Relaxed surfaces of Sr2La2Ge2O9 (P21/c)

Miller indices refer to the conventional cell with roughly a = 8.0 Å, b = 11.1 Å, c = 11.7 Å, beta = 109.3°. A slab's termination, or an adsorbate's site, needn't be the most stable one. Unless it was free, the lattice is the bulk crystal's, which may come from another functional.

A (20-1) slab (24 Ge, 24 La, 108 O and 24 Sr atoms), relaxed in r2SCAN with the first 60 atoms held:
180
Lattice="11.3314 0 0 0 21.7991 0 0 0 26.2781" pbc="T T F"
O 2.688 21.686 11.824
O 8.821 2.739 11.937
O 8.311 5.688 11.851
Ge 2.178 12.255 11.876
Ge 7.877 14.916 11.865
O 3.167 2.856 12.001
La 6.993 0.908 12.117
La 1.306 4.627 12.112
O 3.006 6.651 12.141
Sr 6.743 7.668 12.099
O 8.671 9.712 12.135
O 5.571 9.826 12.11
O 0.523 12.757 12.06
O 6.214 14.464 12.072
O 11.302 17.453 12.109
Sr 0.947 19.755 12.115
O 0.548 1.9 12.204
O 6.188 3.607 12.216
O 11.237 6.538 12.166
Sr 1.078 8.696 12.176
La 6.971 11.737 12.164
La 1.327 15.456 12.159
Sr 6.613 18.408 12.161
O 5.636 20.71 12.167
O 8.833 13.507 12.275
O 3.155 13.624 12.339
Ge 2.211 1.447 12.411
Ge 7.844 4.109 12.4
O 2.645 10.676 12.425
O 8.354 16.477 12.452
O 2.978 16.251 13.826
O 8.686 0.253 13.853
Ge 3.487 6.82 13.878
Ge 9.12 9.481 13.867
O 8.176 19.103 13.939
O 2.498 19.22 14.003
O 2.66 1.216 14.143
Sr 10.254 2.232 14.102
O 8.326 4.277 14.137
O 0.095 4.391 14.112
O 5.143 7.321 14.062
O 10.783 9.028 14.074
O 5.695 12.017 14.111
Sr 4.718 14.32 14.117
La 10.005 17.272 14.119
La 4.36 20.991 14.114
O 5.761 1.103 14.168
Sr 4.588 3.261 14.179
La 10.026 6.302 14.166
La 4.339 10.021 14.161
Sr 10.384 12.972 14.163
O 0.029 15.275 14.169
O 5.117 18.264 14.207
O 10.809 19.971 14.218
O 8.164 8.072 14.277
O 2.511 8.189 14.341
O 3.02 5.24 14.427
Ge 3.455 17.811 14.413
Ge 9.153 20.472 14.402
O 8.643 11.041 14.454
O 2.456 13.635 7.925
O 2.92 10.6 7.997
O 8.773 13.528 7.962
O 8.101 16.55 7.954
O 2.989 17.686 8.027
O 8.637 20.523 8.025
O 0.507 2.097 8.151
O 8.642 5.741 8.177
La 6.981 11.869 8.228
Sr 6.859 18.583 8.216
La 7.104 0.538 8.301
Ge 2.093 1.479 8.25
O 3.186 2.781 8.25
Ge 7.738 4.314 8.333
La 1.262 4.667 8.283
O 0.357 6.641 8.311
Sr 6.602 7.464 8.334
Sr 0.948 9.124 8.339
O 6.025 9.759 8.288
La 1.489 15.775 8.257
Sr 1.149 19.494 8.31
O 5.685 20.718 8.264
O 6.077 4.625 8.385
O 6.184 14.245 8.357
Ge 7.797 14.921 8.405
O 11.326 17.463 8.358
O 2.492 21.657 8.42
O 8.432 2.777 8.461
Ge 2.056 12.048 8.489
O 0.393 11.572 8.624
Ge 3.509 17.749 9.711
Ge 9.166 20.381 9.707
O 2.937 5.329 9.823
O 8.646 11.084 9.81
O 8.185 8.118 9.969
O 2.494 8.307 10.026
La 4.409 10.078 9.957
Sr 10.287 13.055 9.993
O 5.164 18.236 10.036
O 10.866 20.212 10.027
O 5.737 1.157 10.071
Sr 4.73 3.414 10.117
O 0.033 4.356 10.131
La 10.103 6.47 10.072
O 5.799 11.985 10.149
O 8.371 15.081 10.149
O 0.182 15.2 10.058
La 9.969 17.079 10.106
La 4.363 20.851 10.146
Sr 10.314 2.007 10.167
O 5.099 7.308 10.197
O 2.777 12.135 10.174
Sr 4.533 14.121 10.161
O 8.557 0.152 10.312
O 10.752 8.962 10.269
O 3.01 16.159 10.301
O 8.279 18.973 10.301
O 2.563 19.115 10.336
Ge 3.431 6.898 10.418
Ge 9.114 9.538 10.41
Ge 2.218 1.39 15.868
Ge 7.901 4.03 15.86
O 8.768 13.612 15.942
O 0.579 1.967 16.009
O 2.774 10.777 15.967
O 3.052 13.754 15.977
O 8.322 16.569 15.977
O 6.232 3.621 16.081
O 11.298 6.573 16.148
Sr 1.017 8.922 16.111
La 6.968 11.876 16.132
O 2.961 17.646 16.129
Sr 6.798 18.607 16.117
O 8.554 20.593 16.104
O 5.532 20.743 16.129
La 1.229 4.458 16.206
Sr 6.602 7.515 16.161
O 5.595 9.772 16.207
O 6.167 14.491 16.242
La 1.363 15.648 16.172
O 11.15 17.528 16.22
La 6.923 0.85 16.321
O 8.838 2.621 16.252
O 3.147 2.81 16.309
O 0.466 12.516 16.251
Sr 1.045 19.672 16.285
O 8.395 5.599 16.456
O 2.685 21.644 16.468
Ge 2.165 12.347 16.571
Ge 7.822 14.979 16.568
O 10.939 21.156 17.654
O 2.899 8.151 17.817
Ge 9.276 20.679 17.789
Sr 10.384 1.805 17.939
Sr 4.729 3.464 17.944
O 5.255 6.304 17.893
Ge 3.594 6.614 17.945
O 8.84 11.07 17.858
O 0.006 15.264 17.921
Ge 3.535 17.807 17.873
O 5.147 18.483 17.921
O 5.307 1.169 17.99
O 10.974 4.287 17.967
La 10.07 6.262 17.995
O 8.146 8.148 18.028
Ge 9.239 9.45 18.028
La 4.227 10.391 17.977
O 5.646 12.009 18.014
Sr 10.183 13.233 17.968
La 9.843 16.953 18.021
O 2.689 5.187 18.101
O 10.824 8.832 18.127
Sr 4.472 14.145 18.062
La 4.351 20.858 18.051
O 8.412 0.328 18.281
O 2.695 12.204 18.253
O 8.342 15.042 18.251
O 3.23 16.178 18.324
O 2.558 19.199 18.316
O 8.876 19.093 18.354

A (012) slab (24 Ge, 24 La, 108 O and 24 Sr atoms), relaxed in r2SCAN with the first 68 atoms held:
180
Lattice="8.0088 0 0 3.9255 25.1475 0 0 0 30.3813" pbc="T T F"
Sr 5.083 2.709 12.538
La 5.06 9.436 12.498
La 9.018 9.386 12.553
Sr 1.018 2.757 12.739
Sr 3.065 12.943 12.731
La 3.074 6.313 12.917
Sr 7.009 12.991 12.932
La 7.032 6.264 12.972
O 3.198 3.869 13.705
O 5.024 7.348 13.71
O 9.085 7.296 13.668
O 9.114 14.229 13.75
O 4.965 14.27 13.723
O 5.291 22.909 13.671
O 6.866 3.822 13.831
O 3.328 10.673 13.834
O 8.695 22.897 13.794
La 7.022 24.724 13.804
O 6.733 10.584 13.919
La 10.98 24.713 13.877
O 5.161 17.045 13.995
O 8.829 16.976 14.11
O 1.044 0.765 14.176
O 5.106 0.831 14.19
Sr 7.046 18.681 14.173
Sr 2.981 18.494 14.26
O 4.941 20.093 14.629
O 9.09 20.098 14.678
Ge 9.302 15.504 14.918
Ge 4.762 15.572 14.853
Ge 4.753 21.802 14.896
Ge 9.293 21.793 14.989
O 11.024 22.303 14.964
O 9.061 10.041 15.114
O 3.031 15.871 15.267
O 1.068 3.608 15.417
Ge 2.799 4.119 15.392
Ge 7.339 4.11 15.485
Ge 7.33 10.34 15.528
Ge 2.79 10.407 15.463
O 3.002 5.814 15.703
O 7.151 5.819 15.752
Sr 9.111 7.417 16.121
O 7.122 -0.001 16.206
Sr 5.046 7.23 16.209
O 6.986 25.081 16.191
O 3.263 8.935 16.271
O 6.931 8.866 16.386
La 1.112 1.199 16.505
O 8.764 15.239 16.547
O 5.359 15.327 16.462
La 5.07 1.187 16.577
O 3.397 3.014 16.587
O 2.978 11.683 16.632
O 5.226 22.09 16.55
O 6.801 3.003 16.71
O 7.127 11.641 16.658
O 3.007 18.616 16.714
O 7.068 18.563 16.671
O 8.894 22.043 16.676
Sr 5.083 12.921 17.449
La 5.06 19.648 17.41
La 9.018 19.598 17.464
Sr 11.074 23.155 17.642
Sr 9.027 12.969 17.65
La 3.074 16.525 17.828
Sr 7.009 23.203 17.843
La 7.032 16.476 17.883
Sr 2.977 2.722 8.125
La 7.028 21.235 8.328
La 11.012 21.156 8.358
O 4.833 4.04 8.656
O 5.003 22.046 8.703
O 5.291 12.751 8.816
O 6.928 19.015 8.782
O 9.037 22.01 8.783
O 6.973 0.741 8.935
O 8.647 12.693 8.933
O 2.972 18.966 8.915
O 3.294 0.719 9.039
O 1.164 3.924 9.043
O 5.149 6.945 9.049
La 7.024 14.474 9.032
La 3.038 14.457 9.092
O 8.931 6.845 9.218
O 4.983 15.631 9.313
O 9.079 15.574 9.338
Sr 6.933 3.037 9.41
Sr 3.029 8.284 9.42
Sr 7.057 8.424 9.37
Ge 4.798 5.411 9.745
O 4.967 9.871 9.744
O 9.104 9.848 9.788
Ge 1.37 5.375 9.999
Ge 4.773 11.591 9.98
Ge 9.276 11.562 10.063
O 3.013 12.053 10.07
O 3.128 5.634 10.4
Ge 7.368 0.211 10.514
Ge 6.685 19.093 10.5
Ge 2.811 0.233 10.602
Ge 3.309 19.095 10.613
O 5.005 24.942 10.665
O 6.953 20.819 10.797
O 11.098 20.837 10.867
O 5.01 18.686 10.978
O 5.687 4.93 11.186
Sr 5.046 22.483 11.216
O 3.077 14.926 11.301
O 6.987 14.864 11.288
Sr 9.001 22.235 11.336
O 7.27 23.878 11.333
O 10.729 23.961 11.423
O 7.109 1.654 11.553
O 0.815 5.095 11.636
La 5.055 16.189 11.568
La 9.016 16.168 11.613
O 7.404 17.98 11.62
O 5.226 11.854 11.652
O 3.037 1.461 11.846
O 7.062 8.33 11.767
O 3.017 8.385 11.794
O 8.89 11.788 11.769
O 10.645 17.989 11.769
O 9.055 24.451 18.535
O 1.447 7.922 18.612
O 3.203 14.123 18.612
O 9.075 17.527 18.587
O 5.03 17.582 18.614
O 6.866 14.057 18.73
O 3.268 20.817 18.745
O 4.688 7.932 18.762
La 3.076 9.743 18.768
La 7.037 9.723 18.813
O 4.983 24.258 18.828
O 1.363 1.951 18.958
O 4.822 2.033 19.048
Sr 3.091 3.676 19.045
O 5.105 11.047 19.094
O 9.015 10.985 19.08
Sr 7.046 3.428 19.165
O 6.405 20.982 19.196
O 7.082 7.226 19.403
O 0.994 5.075 19.515
O 5.14 5.093 19.584
O 7.087 0.97 19.716
Ge 5.355 0.531 19.779
Ge 8.783 6.816 19.768
Ge 0.798 0.553 19.868
Ge 5.408 6.819 19.881
O 8.964 20.278 19.981
O 9.079 13.859 20.312
Ge 2.816 14.349 20.318
Ge 7.319 14.32 20.402
Ge 10.722 20.536 20.382
O 7.125 16.04 20.637
O 2.988 16.063 20.593
Ge 7.294 20.5 20.636
O 3.013 10.337 21.043
Sr 5.035 17.488 21.012
Sr 9.063 17.628 20.961
Sr 5.159 22.875 20.971
O 7.109 10.281 21.069
O 3.161 19.066 21.163
O 4.873 0.045 21.343
La 5.068 11.438 21.349
La 9.054 11.455 21.289
O 6.944 18.966 21.332
O 10.928 21.988 21.338
O 1.194 0.023 21.446
O 3.445 13.219 21.448
O 1.112 6.946 21.466
O 3.055 3.901 21.598
O 5.164 6.897 21.599
O 6.801 13.161 21.565
O 7.089 3.866 21.679
O 7.259 21.871 21.725
La 1.08 4.756 22.023
La 5.064 4.676 22.053
Sr 9.115 23.19 22.256

A (011) slab (16 Ge, 16 La, 72 O and 16 Sr atoms), relaxed in r2SCAN with the first 70 atoms held:
120
Lattice="8.0088 0 0 3.9255 15.7224 0 0 0 33.3182" pbc="T T F"
O 3.007 5.206 12.018
O 3.198 0.304 12.409
La 3.074 2.872 12.424
O 6.866 0.22 12.514
La 7.032 2.808 12.461
O 5.226 8.558 12.948
La 9.018 5.905 13.038
La 5.06 5.97 13.002
O 8.894 8.474 13.054
O 1.076 3.571 13.444
O 5.024 3.608 13.501
O 6.986 11.511 13.542
O 3.039 11.569 13.576
O 4.993 15.244 13.954
Ge 2.799 0.015 14.09
La 5.037 12.616 14.235
Ge 11.264 15.699 14.176
Sr 3.065 9.228 14.319
La 8.995 12.582 14.3
Sr 7.009 9.211 14.524
O 6.733 6.617 14.711
O 3.328 6.727 14.657
O 3.002 1.528 14.915
O 7.322 14.314 14.881
O 7.151 1.517 14.963
O 10.727 14.265 14.993
O 9.061 5.727 15.676
O 9.114 10.132 15.688
O 4.965 10.179 15.675
Sr 5.046 2.715 15.838
Sr 1.102 2.92 15.813
Ge 2.79 5.966 16.122
Ge 7.33 5.882 16.163
O 3.263 4.316 16.429
O 6.931 4.214 16.518
O 5.161 12.731 16.801
O 8.829 12.629 16.889
Ge 9.302 10.978 17.196
Ge 4.762 11.063 17.155
Sr 10.99 14.024 17.505
Sr 7.046 14.229 17.48
O 2.978 6.813 17.63
O 7.127 6.765 17.643
O 3.031 11.217 17.642
O 1.365 2.679 18.325
O 4.77 2.63 18.438
O 4.941 15.427 18.355
O 9.09 15.417 18.403
O 5.359 10.328 18.608
O 8.764 10.217 18.661
Sr 5.083 7.733 18.794
La 3.097 4.363 19.018
Sr 9.027 7.716 19
Ge 0.828 1.245 19.142
La 7.055 4.329 19.083
Ge 5.368 1.208 19.228
O 7.099 1.7 19.364
O 9.053 5.375 19.742
O 5.106 5.433 19.776
O 7.068 13.337 19.817
O 11.016 13.373 19.874
O 3.198 8.471 20.265
La 3.074 11.039 20.28
La 7.032 10.975 20.316
O 6.866 8.387 20.37
O 1.3 1.002 20.804
O 4.968 0.918 20.909
La 5.06 14.136 20.857
La 9.018 14.072 20.894
O 9.085 11.738 21.3
O 4.949 1.008 8.74
O 1.103 0.843 8.913
O 5.163 4.224 8.948
O 8.74 4.059 9.065
Ge 4.744 2.581 9.366
Ge 1.279 2.451 9.477
Sr 2.978 5.458 9.639
Sr 7.008 5.633 9.62
O 3.006 2.94 9.807
O 4.945 7.165 10.489
O 9.083 7.154 10.52
O 5.253 10.237 10.579
O 8.729 10.193 10.708
Sr 9.007 15.574 10.884
O 5.234 2.283 11.068
Sr 4.939 15.484 11.113
O 0.898 2.142 11.206
La 7.007 11.703 11.237
Ge 4.762 8.706 11.257
Ge 9.282 8.663 11.338
La 2.988 11.667 11.288
O 3.014 9.166 11.513
O 9.062 12.951 11.732
O 4.948 12.94 11.75
O 7.065 5.205 11.978
O 5.028 11.74 21.34
O 3.03 3.994 21.586
O 7.145 4.004 21.568
O 9.078 7.778 21.806
La 9.104 5.278 22.03
Ge 2.81 8.281 21.98
La 5.085 5.241 22.081
Ge 7.33 8.239 22.062
O 11.195 14.802 22.112
Sr 7.153 1.46 22.205
O 6.858 14.661 22.25
Sr 3.086 1.371 22.434
O 3.363 6.751 22.61
O 6.839 6.707 22.739
O 3.009 9.791 22.798
O 7.148 9.78 22.829
O 9.086 14.004 23.511
Sr 5.084 11.312 23.698
Sr 9.114 11.487 23.679
Ge 10.813 14.494 23.841
Ge 7.348 14.363 23.953
O 3.352 12.885 24.253
O 7.064 0.379 24.405
O 6.929 12.72 24.371
O 3.217 0.215 24.578
